Relaxed point defects in GaInTeSe (P63mc)

Each is one defect in a periodic cell, named by the atoms that it adds and removes. Nearby atoms may have rearranged, and its site needn't be the most stable one. Unless it was free, the lattice is the bulk crystal's, which may come from another functional.

One Se vacancy (Ga14In14Se13Te14, charge +2), loosely relaxed in r2SCAN+rVV10:
55
Lattice="8.0987 7.0137 0 -2.0247 10.5205 0 0 0 16.7769" pbc="T T T"
Te -0.014 2.327 1.437
Te 6.063 5.848 1.626
Te 1.992 5.851 1.634
Te 4.026 9.335 1.62
Te 0.006 9.388 1.6
Te 2.03 12.865 1.624
Te 6.047 12.863 1.607
Ga 1.946 3.466 2.742
Ga 6.103 10.481 2.733
Ga 8.082 7.076 2.754
Ga 4.017 7 2.885
Ga -0.053 7.054 2.855
Ga 2.013 10.541 2.905
Ga 4.037 14.043 2.896
In 0.001 0.223 5.426
In 1.859 3.417 5.403
In 6.114 10.454 5.407
In 4.012 6.981 5.494
In -0.065 7.061 5.464
In 2.018 10.548 5.511
In 4.049 14.061 5.508
Se 1.933 5.77 6.66
Se 6.144 5.942 6.679
Se 4.081 9.335 6.704
Se -0.074 9.434 6.694
Se 6.075 12.792 6.695
Se 1.936 12.927 6.688
Te 2.042 8.164 10.029
Te 0.027 4.635 10.077
Te 4.06 4.654 10.06
Te 6.115 8.182 10.065
Te 0.006 11.679 10.082
Te 4.073 11.686 10.086
Te 6.078 15.178 10.068
Ga 0.034 6.996 11.306
Ga 4.082 6.996 11.297
Ga -1.997 10.492 11.346
Ga 2.06 10.484 11.312
Ga 2.061 3.483 11.355
Ga 6.11 10.507 11.353
Ga 4.067 14.025 11.353
In 0.018 7.022 13.929
In 4.071 6.992 13.924
In 2.054 10.505 13.935
In 2.054 3.491 13.972
In -2 10.502 13.964
In 6.105 10.508 13.964
In 4.073 14.023 13.964
Se 0.024 4.686 15.2
Se 4.069 4.677 15.221
Se 2.046 8.164 15.194
Se 6.081 8.159 15.205
Se 0.028 11.666 15.208
Se 4.065 11.672 15.207
Se 6.1 15.181 15.225

One Se vacancy (Ga14In14Se13Te14, charge -2), relaxed in r2SCAN+rVV10:
55
Lattice="8.0987 7.0137 0 -2.0247 10.5205 0 0 0 16.7769" pbc="T T T"
Te -0.106 2.287 1.589
Te 5.996 5.837 1.618
Te 3.95 9.341 1.637
Te 1.95 5.772 1.726
Te -0.014 9.339 1.668
Te 6.015 12.863 1.67
Te 1.932 12.857 1.784
Ga 3.975 7.006 2.923
Ga 3.993 14.057 2.941
Ga -0.071 7.008 2.96
Ga 8.035 6.969 2.983
Ga 1.979 10.494 3.004
Ga 5.981 10.477 3.017
Ga 1.812 3.434 3.066
In 4.043 7.014 5.55
In 0.344 0.333 5.603
In 1.328 3.108 5.65
In 0.021 6.993 5.584
In 2.153 10.581 5.628
In 4.024 14.196 5.55
In 6.512 10.6 5.656
Se 2.019 5.695 6.733
Se 6.231 6.058 6.719
Se 1.907 12.998 6.678
Se 0.155 9.302 6.85
Se 4.248 9.375 6.753
Se 5.995 13.002 6.827
Te 0.015 4.651 9.935
Te 4.075 4.67 9.921
Te 2.06 8.167 9.938
Te 0.008 11.678 9.95
Te 4.069 11.676 9.94
Te 6.111 8.177 9.966
Te 6.093 15.21 9.959
Ga 2.062 3.502 11.211
Ga 0.034 7.003 11.201
Ga 4.083 6.987 11.221
Ga 2.061 10.506 11.217
Ga 6.1 10.514 11.241
Ga 4.077 14.017 11.211
Ga -1.992 10.516 11.259
In 2.047 3.496 13.832
In 0.022 6.993 13.819
In 4.071 6.99 13.835
In 2.047 10.516 13.838
In 4.07 14.01 13.832
In -1.999 10.509 13.868
In 6.088 10.519 13.86
Se 0.024 4.666 15.105
Se 4.065 4.652 15.105
Se 2.036 8.164 15.083
Se 6.077 8.168 15.105
Se 0.026 11.684 15.114
Se 4.055 11.685 15.124
Se 6.095 15.168 15.1

One Se vacancy (Ga14In14Se13Te14, charge +1, atomic moments summing to 0.6 μB), relaxed in r2SCAN+rVV10:
55
Lattice="8.0987 7.0137 0 -2.0247 10.5205 0 0 0 16.7769" pbc="T T T"
Te -0.022 2.334 1.402
Te 6.058 5.85 1.598
Te 1.982 5.864 1.595
Te 4.028 9.335 1.625
Te -0.004 9.378 1.585
Te 2.019 12.865 1.614
Te 6.051 12.869 1.6
Ga 1.93 3.484 2.75
Ga 8.078 7.086 2.768
Ga 6.112 10.489 2.759
Ga 4.009 6.987 2.875
Ga -0.044 7.054 2.864
Ga 2.003 10.53 2.887
Ga 4.03 14.046 2.872
In 0.012 0.346 5.417
In 1.74 3.36 5.398
In 6.235 10.385 5.429
In 3.987 6.938 5.49
In -0.071 7.072 5.481
In 2.028 10.558 5.504
In 4.058 14.074 5.489
Se 1.908 12.96 6.646
Se 1.905 5.736 6.669
Se 6.168 5.969 6.661
Se 4.1 9.318 6.669
Se -0.09 9.466 6.688
Se 6.069 12.771 6.686
Te 0.019 4.643 10.088
Te 4.079 4.659 10.063
Te 2.046 8.163 10.054
Te 6.109 8.175 10.084
Te 0.017 11.672 10.081
Te 4.069 11.674 10.059
Te 6.093 15.172 10.07
Ga 2.069 3.487 11.344
Ga 0.038 6.995 11.334
Ga 4.081 6.992 11.33
Ga -1.99 10.489 11.347
Ga 2.066 10.494 11.332
Ga 4.082 14.003 11.344
Ga 6.093 10.508 11.355
In 2.057 3.496 13.961
In 0.031 7.011 13.956
In 4.073 6.997 13.95
In -1.997 10.501 13.963
In 2.063 10.508 13.952
In 6.091 10.513 13.97
In 4.079 14.012 13.964
Se 0.024 4.672 15.209
Se 4.074 4.666 15.222
Se 2.054 8.173 15.219
Se 6.09 8.164 15.211
Se 0.03 11.674 15.207
Se 4.066 11.677 15.236
Se 6.1 15.179 15.227

One Te vacancy (Ga14In14Se14Te13, charge +2), relaxed in r2SCAN+rVV10:
55
Lattice="8.0987 7.0137 0 -2.0247 10.5205 0 0 0 16.7769" pbc="T T T"
Te 1.992 5.861 1.508
Te 6.063 5.908 1.482
Te 4.003 9.344 1.536
Te -0.035 9.401 1.511
Te 6.089 12.846 1.495
Te 1.988 12.893 1.52
Ga 4.051 14.066 2.812
Ga -0.027 7.014 2.86
Ga 4.036 7.015 2.867
Ga 1.955 10.566 2.876
Ga 2.42 3.801 3.036
Ga 5.637 10.754 3.004
Ga 6.041 17.027 3.027
In -0.003 7.026 5.488
In 4.028 7.023 5.494
In 1.993 10.533 5.497
In 4.043 14.049 5.464
In 2.046 3.546 5.625
In 6.025 10.557 5.597
In 6.048 17.489 5.613
Se -0.015 2.345 6.708
Se 6.019 5.832 6.781
Se 2.008 5.893 6.792
Se 0.012 9.344 6.782
Se 4.009 9.349 6.761
Se 2.059 12.859 6.762
Se 6.065 12.912 6.759
Te 0.018 4.654 10.032
Te 4.057 4.656 10.039
Te 2.043 8.172 10.021
Te 6.094 8.173 10.027
Te 0.016 11.68 10.028
Te 4.07 11.676 10.028
Te 6.091 15.181 10.022
Ga 2.045 3.486 11.311
Ga 0.032 6.998 11.284
Ga 4.077 7 11.286
Ga -1.997 10.501 11.288
Ga 2.052 10.505 11.286
Ga 6.1 10.507 11.3
Ga 4.079 14.013 11.29
In 2.041 3.493 13.922
In 0.028 6.987 13.898
In 4.085 7.011 13.9
In -2.003 10.51 13.902
In 2.029 10.514 13.901
In 6.092 10.51 13.913
In 4.075 14.013 13.903
Se 0.011 4.657 15.19
Se 4.072 4.672 15.165
Se 2.043 8.169 15.163
Se 6.103 8.176 15.182
Se 0.003 11.678 15.187
Se 4.053 11.675 15.17
Se 6.102 15.179 15.164

One Te vacancy (Ga14In14Se14Te13, charge -2), loosely relaxed in r2SCAN+rVV10:
55
Lattice="8.0987 7.0137 0 -2.0247 10.5205 0 0 0 16.7769" pbc="T T T"
Te 4.195 9.302 1.681
Te 0.104 9.375 1.684
Te 6.009 12.868 1.677
Te 1.897 5.566 1.754
Te 6.278 6.113 1.771
Te 1.966 12.977 1.788
Ga 6.647 10.349 2.739
Ga 0.37 0.524 2.898
Ga 1.371 2.932 2.861
Ga 3.986 6.947 2.882
Ga -0.044 6.989 2.886
Ga 2.189 10.557 2.859
Ga 4.096 14.194 2.913
In 5.99 10.52 5.408
In -0.011 0.113 5.517
In 1.802 3.429 5.452
In -0.094 7.027 5.51
In 3.974 7.025 5.51
In 2.031 10.521 5.482
In 4.032 14.083 5.522
Se 1.949 5.798 6.721
Se 1.952 12.903 6.691
Se 6.045 5.907 6.773
Se 3.973 9.331 6.835
Se -0.005 9.375 6.771
Se 6.011 12.89 6.828
Se -0.12 2.359 6.966
Te 0.017 4.676 9.991
Te 4.061 4.674 9.994
Te 2.028 8.169 10.006
Te 6.07 8.167 9.991
Te 0.013 11.677 9.983
Te 4.05 11.689 9.982
Te 6.089 15.192 9.995
Ga 6.093 10.515 11.247
Ga 2.049 3.492 11.262
Ga 0.019 7 11.285
Ga 4.069 7.007 11.282
Ga -2.008 10.517 11.262
Ga 2.044 10.514 11.273
Ga 4.074 14.02 11.27
In 2.044 3.505 13.883
In 0.012 7.006 13.901
In 4.067 7.006 13.897
In -2.004 10.52 13.876
In 2.038 10.512 13.893
In 6.081 10.522 13.862
In 4.066 14.02 13.891
Se 0.002 4.651 15.147
Se 6.099 8.194 15.136
Se 6.082 15.199 15.15
Se 4.063 4.671 15.157
Se 2.038 8.174 15.158
Se 0.005 11.692 15.153
Se 4.059 11.679 15.151

One Te vacancy (Ga14In14Se14Te13, charge -1, atomic moments summing to 0.6 μB), loosely relaxed in r2SCAN+rVV10:
55
Lattice="8.0987 7.0137 0 -2.0247 10.5205 0 0 0 16.7769" pbc="T T T"
Te 1.867 5.616 1.719
Te 6.255 6.069 1.718
Te 4.177 9.29 1.688
Te 0.033 9.439 1.656
Te 6.033 12.828 1.669
Te 1.905 12.986 1.746
Ga 6.517 10.356 2.843
Ga 2.14 10.569 2.836
Ga 0.239 0.517 2.901
Ga 1.382 3.03 2.881
Ga 3.983 6.903 2.866
Ga -0.06 7.042 2.877
Ga 4.066 14.153 2.889
In 0 0.111 5.528
In 1.856 3.447 5.474
In -0.054 7.044 5.491
In 4 6.982 5.48
In 2.025 10.537 5.451
In 6.098 10.484 5.511
In 4.031 14.072 5.495
Se 1.967 5.813 6.724
Se 4.016 9.332 6.737
Se 1.978 12.894 6.694
Se 6.072 5.888 6.755
Se 0.006 9.383 6.753
Se 6.036 12.867 6.762
Se -0.056 2.345 6.986
Te 0.017 4.675 10.007
Te 4.061 4.671 9.998
Te 2.037 8.171 10.009
Te 6.073 8.168 10.009
Te 0.02 11.678 10.007
Te 4.055 11.686 9.992
Te 6.09 15.189 10
Ga 2.051 3.495 11.276
Ga 0.024 7.004 11.286
Ga 4.069 7 11.29
Ga -2.005 10.512 11.271
Ga 2.052 10.509 11.284
Ga 6.092 10.515 11.264
Ga 4.073 14.02 11.274
In 2.048 3.505 13.893
In 0.023 7.008 13.904
In 4.067 7.008 13.905
In -2.004 10.515 13.884
In 2.042 10.513 13.904
In 6.079 10.523 13.878
In 4.067 14.017 13.893
Se 6.101 8.19 15.144
Se 6.087 15.19 15.15
Se 0.005 4.654 15.15
Se 4.069 4.671 15.162
Se 2.04 8.176 15.172
Se 0.004 11.69 15.156
Se 4.058 11.682 15.164

One Ga vacancy (Ga13In14Se14Te14, charge -3), relaxed in r2SCAN+rVV10:
55
Lattice="8.0987 7.0137 0 -2.0247 10.5205 0 0 0 16.7769" pbc="T T T"
Te 1.984 5.875 1.687
Te 4.06 9.374 1.742
Te 1.999 12.861 1.728
Te 6.041 12.917 1.733
Te 6.09 5.909 1.794
Te -0.056 9.412 1.754
Te -0.011 2.258 1.871
Ga 1.962 3.544 2.953
Ga 4.029 6.994 2.954
Ga -0.019 7.102 2.954
Ga 1.965 10.5 2.958
Ga 6.103 10.56 2.959
Ga 3.984 14.111 2.961
In 6.046 17.469 4.547
In 1.956 3.522 5.573
In 4.035 6.986 5.582
In -0.025 7.104 5.587
In 1.967 10.492 5.581
In 6.098 10.547 5.57
In 3.991 14.103 5.582
Se -0.021 2.261 6.694
Se 6.077 5.899 6.78
Se -0.047 9.405 6.817
Se 4.053 9.367 6.813
Se 1.992 12.86 6.823
Se 6.039 12.904 6.827
Se 1.977 5.865 6.856
Te 0.023 4.651 9.966
Te 4.075 4.658 9.953
Te 2.048 8.162 9.966
Te 6.107 8.16 9.96
Te 0.021 11.669 9.952
Te 4.066 11.672 9.997
Te 6.102 15.186 9.96
Ga 0.033 6.99 11.248
Ga 4.088 6.991 11.243
Ga -1.983 10.503 11.245
Ga 2.038 10.493 11.249
Ga 4.087 14.026 11.249
Ga 2.065 3.482 11.252
Ga 6.115 10.49 11.25
In 2.053 3.492 13.882
In 0.029 6.989 13.875
In 4.087 6.991 13.869
In -1.993 10.507 13.871
In 2.038 10.499 13.868
In 6.11 10.497 13.87
In 4.074 14.026 13.873
Se 2.056 8.163 15.13
Se 6.103 8.165 15.142
Se 0.021 11.667 15.147
Se 4.068 11.67 15.113
Se 6.1 15.183 15.137
Se 0.014 4.654 15.152
Se 4.075 4.661 15.154

One Ga vacancy (Ga13In14Se14Te14, charge -2, atomic moments summing to 0.6 μB), relaxed in r2SCAN+rVV10:
55
Lattice="8.0987 7.0137 0 -2.0247 10.5205 0 0 0 16.7769" pbc="T T T"
Te 1.991 5.868 1.618
Te 4.04 9.358 1.68
Te 1.995 12.872 1.68
Te 6.045 12.9 1.681
Te -0.013 2.239 2.02
Te 6.142 5.944 2.023
Te -0.121 9.434 1.995
Ga 2.007 3.585 2.961
Ga -0.005 7.007 2.961
Ga 3.954 7.022 2.966
Ga 2.031 10.535 2.964
Ga 6.03 10.579 2.963
Ga 3.99 14.03 2.971
In 8.059 7.031 4.493
In 1.998 3.56 5.58
In -0.009 7.014 5.585
In 3.978 7.012 5.579
In 2.017 10.53 5.576
In 6.034 10.557 5.575
In 4.005 14.035 5.584
Se -0.021 2.194 6.538
Se 6.173 5.957 6.548
Se -0.154 9.446 6.562
Se 1.991 5.861 6.929
Se 4.029 9.353 6.866
Se 1.991 12.872 6.867
Se 6.049 12.883 6.874
Te 0.026 4.643 9.977
Te 4.084 4.668 9.975
Te 2.04 8.169 9.982
Te 6.108 8.157 9.96
Te 0.016 11.664 9.95
Te 4.07 11.677 10
Te 6.106 15.191 9.953
Ga 2.068 3.474 11.248
Ga 0.027 6.989 11.248
Ga -1.986 10.501 11.249
Ga 4.091 7.002 11.25
Ga 2.042 10.505 11.253
Ga 6.112 10.487 11.255
Ga 4.1 14.028 11.252
In 2.062 3.483 13.873
In 0.024 6.988 13.87
In 4.086 7.001 13.87
In -1.992 10.502 13.87
In 2.042 10.507 13.869
In 6.107 10.491 13.873
In 4.094 14.017 13.871
Se 0.023 4.645 15.138
Se 4.087 4.662 15.134
Se 2.046 8.167 15.125
Se 6.107 8.159 15.146
Se 0.019 11.668 15.149
Se 4.073 11.669 15.123
Se 6.107 15.184 15.147

One In vacancy (Ga14In13Se14Te14, charge -1), relaxed in r2SCAN+rVV10:
55
Lattice="8.0987 7.0137 0 -2.0247 10.5205 0 0 0 16.7769" pbc="T T T"
Te 1.795 5.752 1.624
Te 5.889 5.783 1.59
Te 3.85 9.381 1.682
Te 1.802 12.744 1.655
Te 6.015 12.777 1.66
Te -0.209 2.12 2.139
Te -0.298 9.333 2.164
Ga 3.814 6.965 2.798
Ga 3.873 13.911 2.778
Ga 1.921 3.491 3.084
Ga -0.125 6.85 3.137
Ga 1.897 10.532 3.147
Ga 5.822 10.541 3.105
Ga 7.599 6.764 3.376
In 4.125 7.102 5.367
In 4.147 14.1 5.353
Se 6.716 6.265 5.645
In 2.008 3.547 5.692
In 0.112 7.109 5.743
In 6.14 10.589 5.704
In 2.037 10.573 5.754
Se 0.034 2.367 6.8
Se 2.253 5.921 6.849
Se 4.116 9.303 6.841
Se -0.033 9.46 6.776
Se 2.174 13.039 6.817
Se 6.043 13.002 6.844
Te 0.066 4.694 9.924
Te 6.132 8.151 9.937
Te 0.061 11.685 9.917
Te 6.122 15.204 9.94
Te 4.136 4.696 9.973
Te 2.085 8.181 9.959
Te 4.104 11.683 9.964
Ga 2.095 3.494 11.184
Ga 0.066 7.012 11.215
Ga 4.115 7.027 11.25
Ga -1.949 10.518 11.209
Ga 2.079 10.515 11.219
Ga 6.16 10.506 11.184
Ga 4.133 14.022 11.231
In 2.071 3.483 13.796
In 0.052 7.005 13.828
In -1.971 10.509 13.821
In 2.069 10.51 13.832
In 6.13 10.503 13.797
In 4.116 14.011 13.838
In 4.102 7.011 13.856
Se 0.045 4.646 15.068
Se 4.084 4.647 15.078
Se 2.059 8.176 15.114
Se 6.132 8.185 15.095
Se 0.037 11.679 15.092
Se 4.105 11.665 15.084
Se 6.129 15.19 15.104

One interstitial Se atom (Ga14In14Se15Te14, charge -2), loosely relaxed in r2SCAN+rVV10:
57
Lattice="8.0987 7.0137 0 -2.0247 10.5205 0 0 0 16.7769" pbc="T T T"
Te 1.955 13.037 1.242
Te 4.007 9.207 1.471
Te -0.011 9.293 1.532
Te 1.938 5.836 1.645
Te 6.219 5.772 1.562
Te 5.884 12.712 1.62
Te -0.032 2.322 1.74
Ga 4.13 6.917 2.733
Ga 2.123 3.457 2.799
Ga -0.206 6.987 2.758
Ga 3.824 13.955 2.798
Ga -1.935 10.446 2.876
Ga 5.87 10.38 2.871
Ga 2.015 9.049 3.469
Se 2.111 11.404 4.077
In 3.862 7.156 5.336
In 2.125 3.466 5.431
In 0.021 7.119 5.359
In 3.886 14.041 5.446
In 8.075 7.005 5.485
In 5.922 10.527 5.483
In 1.996 10.651 6.449
Se -0.009 2.391 6.636
Se 5.994 12.909 6.636
Se 1.96 5.874 6.666
Se 5.971 5.928 6.656
Se 4.138 9.248 7.034
Se -0.176 9.272 6.977
Se 1.983 13.192 7.202
Te 0.044 4.777 9.974
Te 4.089 4.828 10.037
Te 2.049 8.274 10.015
Te 6.144 8.278 9.99
Te 0.026 11.789 10.019
Te 4.095 11.777 10.01
Te 6.072 15.272 10.018
Ga 0.045 0.08 11.286
Ga 2.075 3.625 11.274
Ga 0.029 7.1 11.271
Ga 4.117 7.163 11.294
Ga 2.07 10.616 11.276
Ga 6.145 10.613 11.268
Ga 4.069 14.111 11.295
In 0.041 0.087 13.89
In 2.068 3.623 13.89
In 0.031 7.106 13.88
In 4.111 7.154 13.889
In 2.063 10.621 13.885
In 6.126 10.612 13.882
In 4.073 14.117 13.901
Se 4.082 4.819 15.128
Se 2.046 8.278 15.127
Se 0.029 11.788 15.129
Se 4.091 11.766 15.14
Se 6.103 15.273 15.138
Se 0.034 4.775 15.151
Se 6.14 8.288 15.163

One interstitial Se atom (Ga14In14Se15Te14, charge -1, atomic moments summing to 0.6 μB), loosely relaxed in r2SCAN+rVV10:
57
Lattice="8.0987 7.0137 0 -2.0247 10.5205 0 0 0 16.7769" pbc="T T T"
Te 1.968 13.031 1.243
Te 4.094 9.224 1.335
Te -0.088 9.309 1.464
Te 1.945 5.827 1.634
Te 6.144 5.803 1.647
Te -0.024 2.348 1.711
Te 5.921 12.769 1.685
Ga 2.139 3.434 2.81
Ga -0.134 7.017 2.792
Ga 4.045 6.996 2.756
Ga 3.808 13.95 2.831
Ga 5.897 10.405 2.866
Ga -1.973 10.497 2.885
Ga 2.053 9.319 3.041
Se 2.356 11.372 4.141
In 2.086 3.479 5.446
In -0.056 7.081 5.404
In 3.944 7.132 5.389
In 8.086 7.042 5.492
In 5.887 10.503 5.478
In 3.859 14.037 5.471
In 1.997 10.618 6.505
Se 1.964 5.894 6.641
Se 5.968 12.888 6.638
Se -0.032 2.409 6.659
Se 5.997 5.919 6.663
Se -0.186 9.273 6.959
Se 4.142 9.229 7.062
Se 1.948 13.169 7.196
Te 0.039 4.758 9.974
Te 4.078 4.814 10.044
Te 2.036 8.263 10.033
Te 6.149 8.262 10.007
Te 0.021 11.772 10.031
Te 4.09 11.771 10.022
Te 6.07 15.256 10.024
Ga 0.047 0.056 11.295
Ga 2.065 3.609 11.279
Ga 0.019 7.074 11.277
Ga 4.113 7.15 11.291
Ga 2.066 10.607 11.286
Ga 6.142 10.601 11.272
Ga 4.061 14.105 11.3
In 0.056 0.066 13.893
In 2.059 3.61 13.896
In 0.024 7.08 13.886
In 4.102 7.138 13.882
In 2.062 10.607 13.895
In 6.129 10.604 13.884
In 4.061 14.104 13.903
Se 4.074 4.811 15.124
Se 2.04 8.261 15.131
Se 6.143 8.266 15.14
Se 0.033 11.78 15.142
Se 4.093 11.756 15.144
Se 6.092 15.255 15.141
Se 0.029 4.76 15.169

One interstitial Te atom (Ga14In14Se14Te15, charge -2), relaxed in r2SCAN+rVV10:
57
Lattice="8.0987 7.0137 0 -2.0247 10.5205 0 0 0 16.7769" pbc="T T T"
Te 0.023 2.395 1.712
Te 2.074 5.887 1.701
Te 6.126 5.881 1.689
Te 0.038 9.354 1.725
Te 4.087 9.382 1.698
Te 2.14 12.921 1.693
Te 6.141 12.888 1.682
Ga 2.088 3.537 2.938
Ga 2.059 10.572 2.944
Ga 0.029 0.042 2.951
Ga 0.031 7.028 3.001
Ga 4.1 7.048 2.967
Ga 6.087 10.573 2.981
Ga 4.146 14.078 2.994
In 0.053 0.05 5.562
In 2.108 3.559 5.552
In 0.057 7.026 5.618
In 4.108 7.06 5.586
In 2.08 10.589 5.552
In 6.107 10.568 5.595
In 4.22 14.119 5.587
Se 0.074 2.394 6.813
Se 0.061 9.404 6.82
Se 4.072 9.402 6.84
Se 2.157 12.95 6.765
Se 2.105 5.872 6.861
Se 6.149 5.924 6.87
Se 6.161 12.868 6.91
Te 0.356 11.889 9.693
Te 6.024 8.271 9.945
Te 6.124 15.142 10.011
Te 0.104 4.669 10.224
Te 4.155 4.764 10.196
Te 2.063 8.223 10.173
Te 4.174 11.759 10.173
Ga -1.779 10.69 10.665
Ga 2.185 3.438 11.419
Ga 0.038 7.068 11.406
Ga 6.153 10.487 11.419
Ga 2.077 10.623 11.358
Ga 4.209 7.056 11.511
Ga 4.132 14.164 11.561
Se -1.216 11.136 12.883
In 6.805 6.248 13.424
In -0.19 7.043 14
In 6.13 10.302 14.031
In 1.867 10.58 14.018
In 2.049 3.383 14.058
In 3.909 7.099 14.122
In 4.001 13.806 14.177
Se -0.008 4.655 15.166
Se 4.022 4.707 15.284
Se 1.822 8.195 15.256
Se 4.082 11.454 15.307
Se 5.973 8.105 15.416
Se 5.964 15.12 15.363
Te 0.086 11.749 15.815

One interstitial Te atom (Ga14In14Se14Te15, charge -1, atomic moments summing to 0.6 μB), relaxed in r2SCAN+rVV10:
57
Lattice="8.0987 7.0137 0 -2.0247 10.5205 0 0 0 16.7769" pbc="T T T"
Te 0.036 2.402 1.735
Te 2.083 5.895 1.703
Te 6.13 5.891 1.711
Te 0.057 9.357 1.733
Te 4.083 9.403 1.74
Te 2.149 12.938 1.722
Te 6.154 12.871 1.735
Ga 0.048 0.045 2.958
Ga 2.096 3.556 2.956
Ga 0.055 7.035 3.017
Ga 4.094 7.054 2.98
Ga 2.053 10.595 2.967
Ga 6.101 10.556 3.021
Ga 4.155 14.088 3.004
In 2.11 3.57 5.567
In 0.074 7.033 5.627
In 4.098 7.061 5.593
In -1.958 10.573 5.566
In 2.069 10.598 5.566
In 6.115 10.557 5.619
In 4.2 14.111 5.589
Se 0.084 2.39 6.829
Se 0.062 9.402 6.838
Se 4.061 9.406 6.84
Se 2.15 12.952 6.785
Se 2.108 5.875 6.885
Se 6.151 5.923 6.853
Se 6.161 12.874 6.89
Te 0.297 11.872 9.673
Te 5.988 8.269 9.878
Te 6.098 15.112 9.938
Te 0.078 4.663 10.202
Te 4.148 4.73 10.165
Te 2.039 8.208 10.176
Te 4.133 11.715 10.172
Ga -1.865 10.636 10.564
Ga 2.157 3.431 11.401
Ga -0.013 7.059 11.383
Ga 4.157 7.065 11.407
Ga 6.148 10.448 11.389
Ga 2.007 10.617 11.367
Ga 4.142 14.081 11.453
Se -1.227 11.102 12.749
In 2.035 3.365 14.044
In 7.091 6.429 14.021
In -0.143 7.032 13.978
In 3.993 7.032 14.023
In 6.1 10.375 13.994
In 1.879 10.563 14.017
In 4.023 13.92 14.08
Se -0.01 4.657 15.149
Se 1.91 8.151 15.175
Se 4.061 11.561 15.22
Se 4.03 4.686 15.257
Se 5.865 8.236 15.517
Se 6.026 14.991 15.502
Te 0.038 11.699 15.759

One interstitial Ga atom (Ga15In14Se14Te14, charge +3), relaxed in r2SCAN+rVV10:
57
Lattice="8.0987 7.0137 0 -2.0247 10.5205 0 0 0 16.7769" pbc="T T T"
Te 2.018 5.854 1.645
Te 4.015 9.358 1.637
Te 6.081 12.842 1.653
Te 2.039 12.894 1.665
Te 0.008 2.261 1.85
Te 6.141 5.912 1.87
Te -0.076 9.397 1.867
Ga 2.069 3.558 2.965
Ga -0.017 6.945 2.971
Ga 3.965 7.074 2.973
Ga 5.987 10.523 2.953
Ga 2.049 10.589 2.963
Ga 4.075 13.986 2.959
Ga 8.09 7.034 3.29
In 2.001 3.517 5.594
In -0.007 7.02 5.597
In 4.025 7.024 5.603
In 1.998 10.526 5.587
In 6.056 10.504 5.576
In 4.052 14.052 5.583
In 8.086 7.026 5.863
Se 2.015 5.846 6.843
Se 4.029 9.37 6.823
Se 6.065 12.848 6.801
Se 2.025 12.876 6.798
Se -0.014 2.422 6.91
Se 6.001 5.821 6.907
Se 0.049 9.322 6.91
Te 6.012 8.219 9.847
Te 0.082 11.728 9.843
Te 6.082 15.112 9.845
Te 0.004 4.68 10.015
Te 4.057 4.672 10.006
Te 2.028 8.166 9.976
Te 4.051 11.686 9.978
Ga -2.008 10.517 10.841
Ga 2.037 3.469 11.214
Ga -0.002 7.04 11.225
Ga 4.086 7.026 11.212
Ga 2.023 10.513 11.2
Ga 6.083 10.488 11.21
Ga 4.093 14.03 11.204
In -2.018 10.519 13.393
In 1.984 3.531 13.837
In 4.049 6.962 13.836
In 2.077 10.479 13.828
In 6.095 10.574 13.834
In 4.012 14.008 13.83
In 0.063 7.039 13.851
Se 6.21 8.112 14.963
Se -0.128 11.599 14.96
Se 6.065 15.348 14.971
Se 4.024 4.644 15.109
Se -0.006 4.707 15.128
Se 2.072 8.181 15.14
Se 4.056 11.694 15.119
Ga 8.093 7.008 16.644

One interstitial Ga atom (Ga15In14Se14Te14, charge +1), relaxed in r2SCAN+rVV10:
57
Lattice="8.0987 7.0137 0 -2.0247 10.5205 0 0 0 16.7769" pbc="T T T"
Te 2.011 5.858 1.697
Te 4.033 9.371 1.678
Te 2.012 12.875 1.679
Te 6.058 12.875 1.684
Te -0.012 2.372 1.84
Te 6.043 5.857 1.836
Te 0.003 9.35 1.845
Ga 2.064 3.553 3.016
Ga -0.028 6.954 3.02
Ga 3.965 7.077 3.012
Ga 2.055 10.58 3.009
Ga 5.988 10.567 3.007
Ga 4.029 13.977 3.006
Ga 8.075 7.03 3.145
In 2.022 3.521 5.622
In -0.028 6.996 5.624
In 4.005 7.034 5.616
In 2.014 10.543 5.615
In 6.033 10.538 5.614
In 4.023 14.013 5.613
In 8.076 7.02 5.726
Se -0.02 2.384 6.869
Se 6.02 5.833 6.863
Se 2.006 5.853 6.874
Se 0.016 9.34 6.869
Se 4.026 9.362 6.867
Se 2.008 12.865 6.878
Se 6.049 12.864 6.874
Te 0.018 4.667 9.935
Te 4.065 4.683 9.916
Te 2.039 8.17 9.929
Te 6.037 8.205 9.884
Te 0.07 11.71 9.894
Te 4.064 11.684 9.948
Te 6.09 15.139 9.889
Ga -2.002 10.518 10.963
Ga 2.059 3.512 11.184
Ga 0.035 7.002 11.192
Ga 4.071 6.998 11.191
Ga 2.062 10.494 11.193
Ga 6.105 10.519 11.191
Ga 4.059 14.03 11.182
In -2.011 10.515 13.524
In 2.034 3.558 13.794
In 0.071 6.987 13.802
In 4.021 6.97 13.799
In 2.096 10.476 13.798
In 6.097 10.578 13.796
In 4.013 14.004 13.789
Se 6.113 8.162 14.939
Se -0.02 11.658 14.932
Se 6.087 15.227 14.937
Se 0.014 4.674 15.111
Se 4.055 4.661 15.108
Se 2.048 8.175 15.116
Se 4.066 11.692 15.096
Ga -0.002 0.007 16.687
